Relaxed structures: R-3m Bi2Te2S(0001) on Fm-3m Li2O(111)

4 cells of Bi2Te2S(0001) on 7 of Li2O(111), with [11-20] along [2-31]; the film is strained by +0.2% and +0.2% in the plane and −0.8% along its normal. The learned potential PET-MAD placed the film on the substrate, for up to three pairs of terminations. DFT then relaxed up to 6 Å on each side of the interface, with the rest of the substrate held and the rest of the film rigid, and the same atoms of each slab alone.

The interface (24 Bi, 98 Li, 49 O, 12 S and 24 Te atoms), relaxed in r2SCAN+rVV10:
207
Lattice="-1.6139 8.3859 0 -6.4555 -5.5906 0 0 0 60.48" pbc="T T F"
Li -6.454 -3.729 6.754
Li -4.84 -0.934 6.754
Li -1.612 -0.934 6.754
Li -6.454 1.861 6.754
Li -3.226 1.861 6.754
Li -4.84 4.656 6.754
Li -1.612 4.656 6.754
O -4.839 -2.797 7.381
O -6.453 -0.001 7.381
O -3.225 -0.001 7.381
O -8.067 2.794 7.381
O -4.839 2.794 7.381
O -1.611 2.794 7.381
O -3.225 5.589 7.381
Li -6.451 -1.863 8.04
Li -3.223 -1.863 8.04
Li -4.837 0.932 8.04
Li -1.61 0.932 8.04
Li -6.451 3.727 8.04
Li -3.223 3.727 8.04
Li -1.61 6.522 8.04
Li -4.841 -2.798 9.351
Li -6.455 -0.002 9.351
Li -3.227 -0.002 9.351
Li -4.841 2.793 9.351
Li -1.613 2.793 9.351
Li -3.227 5.588 9.351
Li -1.613 8.383 9.351
O -6.451 -1.864 10.009
O -3.223 -1.864 10.009
O -4.837 0.931 10.009
O -1.609 0.931 10.009
O -6.451 3.726 10.009
O -3.223 3.726 10.009
O -1.609 6.522 10.009
Li -6.454 -3.729 10.655
Li -4.84 -0.934 10.655
Li -1.613 -0.934 10.655
Li -6.454 1.862 10.655
Li -3.227 1.862 10.655
Li -4.84 4.657 10.655
Li -1.613 4.657 10.655
Li -6.455 -1.863 11.961
Li -3.228 -1.863 11.961
Li -4.842 0.932 11.961
Li -1.614 0.932 11.961
Li -6.455 3.727 11.961
Li -3.228 3.727 11.961
Li -1.614 6.522 11.961
O -6.455 -3.727 12.62
O -4.842 -0.932 12.62
O -1.614 -0.932 12.62
O -6.455 1.863 12.62
O -3.228 1.863 12.62
O -4.842 4.659 12.62
O -1.614 4.659 12.62
Li -4.842 -2.795 13.278
Li -6.455 0 13.278
Li -3.228 0 13.278
Li 0 0 13.278
Li -4.842 2.795 13.278
Li -1.614 2.795 13.278
Li -3.228 5.591 13.278
Li -6.455 -3.727 14.596
Li -4.842 -0.932 14.596
Li -1.614 -0.932 14.596
Li -6.455 1.863 14.596
Li -3.228 1.863 14.596
Li -4.842 4.659 14.596
Li -1.614 4.659 14.596
O -4.842 -2.795 15.255
O -6.455 0 15.255
O -3.228 0 15.255
O 0 0 15.255
O -4.842 2.795 15.255
O -1.614 2.795 15.255
O -3.228 5.591 15.255
Li -6.455 -1.863 15.914
Li -3.228 -1.863 15.914
Li -4.842 0.932 15.914
Li -1.614 0.932 15.914
Li -6.455 3.727 15.914
Li -3.228 3.727 15.914
Li -1.614 6.522 15.914
Li -4.842 -2.795 17.232
Li -6.455 0 17.232
Li -3.228 0 17.232
Li 0 0 17.232
Li -4.842 2.795 17.232
Li -1.614 2.795 17.232
Li -3.228 5.591 17.232
O -6.455 -1.863 17.89
O -3.228 -1.863 17.89
O -4.842 0.932 17.89
O -1.614 0.932 17.89
O -6.455 3.727 17.89
O -3.228 3.727 17.89
O -1.614 6.522 17.89
Li -6.455 -3.727 18.549
Li -4.842 -0.932 18.549
Li -1.614 -0.932 18.549
Li -6.455 1.863 18.549
Li -3.228 1.863 18.549
Li -4.842 4.659 18.549
Li -1.614 4.659 18.549
Li -6.456 -1.864 19.861
Li -3.227 -1.864 19.861
Li -4.841 0.933 19.861
Li -1.613 0.933 19.862
Li -6.456 3.727 19.862
Li -3.227 3.727 19.862
Li -1.614 6.523 19.862
O -6.454 -3.728 20.518
O -4.841 -0.931 20.516
O -1.614 -0.93 20.518
O -6.457 1.863 20.517
O -3.227 1.863 20.516
O -4.842 4.659 20.516
O -1.613 4.66 20.516
Li -4.842 -2.794 21.17
Li -6.454 0 21.17
Li -3.228 -0.001 21.17
Li 0 0 21.177
Li -4.843 2.794 21.174
Li -1.611 2.796 21.174
Li -3.228 5.593 21.174
Li -6.45 -3.728 22.499
Li -4.841 -0.931 22.497
Li -1.615 -0.927 22.5
Li -6.458 1.86 22.499
Li -3.225 1.858 22.491
Li -4.848 4.661 22.492
Li -1.61 4.665 22.493
O -4.837 -2.794 23.147
O -6.457 -0.003 23.148
O -3.23 0.003 23.148
O -4.843 2.793 23.144
O -1.61 2.796 23.145
O -3.23 5.594 23.145
O 0 0 23.162
Li -6.463 -1.861 23.794
Li -3.226 -1.87 23.796
Li -4.836 0.938 23.794
Li -1.607 0.944 23.804
Li -6.449 3.715 23.804
Li -3.229 3.727 23.755
Li -1.626 6.523 23.805
Te -5.623 -3.237 26.564
Te -2.369 -0.449 26.564
Te -6.413 0.976 26.565
Te -3.186 3.754 26.628
Bi -4.8 -0.894 28.342
Bi -1.556 1.892 28.364
Bi -5.617 3.288 28.363
Bi -2.38 6.106 28.364
S -3.18 -2.745 30.07
S -7.207 -1.383 30.07
S -4.015 1.421 30.07
S -8.029 2.824 30.088
Bi -5.606 -3.225 31.805
Bi -2.378 -0.429 31.805
Bi -6.413 0.968 31.805
Bi -3.185 3.764 31.805
Te -4.799 -0.896 33.575
Te -1.571 1.899 33.575
Te -5.606 3.297 33.575
Te -2.378 6.092 33.575
Te -6.409 -5.55 36.709
Te -3.181 -2.755 36.709
Te -7.216 -1.357 36.709
Te -3.988 1.438 36.709
Bi -5.602 -3.221 38.478
Bi -2.375 -0.426 38.478
Bi -6.409 0.971 38.478
Bi -3.182 3.767 38.478
S -4.795 -0.893 40.198
S -1.568 1.902 40.198
S -5.602 3.299 40.198
S -2.375 6.095 40.198
Bi -6.413 -5.554 41.919
Bi -3.185 -2.759 41.919
Bi -7.22 -1.361 41.919
Bi -3.992 1.434 41.919
Te -5.606 -3.226 43.689
Te -2.378 -0.43 43.689
Te -6.413 0.967 43.689
Te -3.185 3.763 43.689
Te -4.795 -0.891 46.823
Te -1.567 1.904 46.823
Te -5.602 3.301 46.823
Te -2.374 6.097 46.823
Bi -6.409 -5.551 48.592
Bi -3.182 -2.756 48.592
Bi -7.216 -1.358 48.592
Bi -3.988 1.437 48.592
S -5.597 -3.22 50.309
S -2.369 -0.425 50.309
S -6.404 0.973 50.309
S -3.176 3.768 50.309
Bi -4.795 -0.89 52.048
Bi -1.567 1.905 52.048
Bi -5.602 3.303 52.048
Bi -2.374 6.098 52.048
Te -7.214 -1.36 53.815
Te -3.986 1.436 53.815
Te -8.021 2.833 53.815
Te -4.793 5.629 53.815

The strained slab of R-3m Bi2Te2S(0001) alone (24 Bi, 12 S and 24 Te atoms), relaxed in r2SCAN+rVV10:
60
Lattice="-1.6139 8.3859 0 -6.4555 -5.5906 0 0 0 40.32" pbc="T T F"
Te -5.608 -3.235 6.544
Te -2.38 -0.44 6.544
Te -6.415 0.958 6.545
Te -3.186 3.753 6.544
Bi -4.797 -0.897 8.31
Bi -1.57 1.898 8.31
Bi -5.605 3.297 8.31
Bi -2.378 6.092 8.31
S -7.221 -1.372 10.038
S -3.994 1.424 10.038
S -8.028 2.82 10.038
S -4.801 5.616 10.038
Bi -5.608 -3.231 11.768
Bi -2.38 -0.435 11.768
Bi -6.415 0.962 11.768
Bi -3.187 3.758 11.768
Te -4.8 -0.902 13.538
Te -1.573 1.893 13.538
Te -5.607 3.291 13.538
Te -2.38 6.086 13.538
Te -7.217 -1.363 16.672
Te -3.99 1.432 16.672
Te -8.024 2.83 16.672
Te -4.796 5.625 16.672
Bi -5.604 -3.227 18.441
Bi -2.376 -0.432 18.441
Bi -6.411 0.966 18.441
Bi -3.183 3.761 18.441
S -4.797 -0.899 20.161
S -1.569 1.896 20.161
S -5.604 3.293 20.161
S -2.376 6.089 20.161
Bi -7.222 -1.367 21.881
Bi -3.994 1.428 21.881
Bi -8.028 2.826 21.881
Bi -4.801 5.621 21.881
Te -5.607 -3.232 23.651
Te -2.38 -0.436 23.651
Te -6.414 0.961 23.651
Te -3.186 3.757 23.651
Te -4.796 -0.897 26.785
Te -1.569 1.898 26.785
Te -5.604 3.295 26.785
Te -2.376 6.091 26.785
Bi -7.218 -1.364 28.555
Bi -3.99 1.431 28.555
Bi -8.025 2.829 28.555
Bi -4.797 5.624 28.555
S -5.599 -3.226 30.272
S -2.371 -0.431 30.272
S -6.406 0.967 30.272
S -3.178 3.762 30.272
Bi -4.796 -0.896 32.011
Bi -1.569 1.899 32.011
Bi -5.603 3.297 32.011
Bi -2.375 6.092 32.011
Te -7.216 -1.366 33.778
Te -3.988 1.43 33.778
Te -8.023 2.827 33.778
Te -4.795 5.623 33.778
